Relaxed crystal structures

LiZnSbS4 (I-4), relaxed in r2SCAN+rVV10:
{"group": "I-4", "cell": {"a": 5.684, "c": 9.98}, "sites": [["Li", "2a", 0, 0, 0], ["Zn", "2b", 0, 0, 0.5], ["Sb", "2c", 0, 0.5, 0.25], ["S", "8g", 0.2426, 0.2436, 0.373]]}
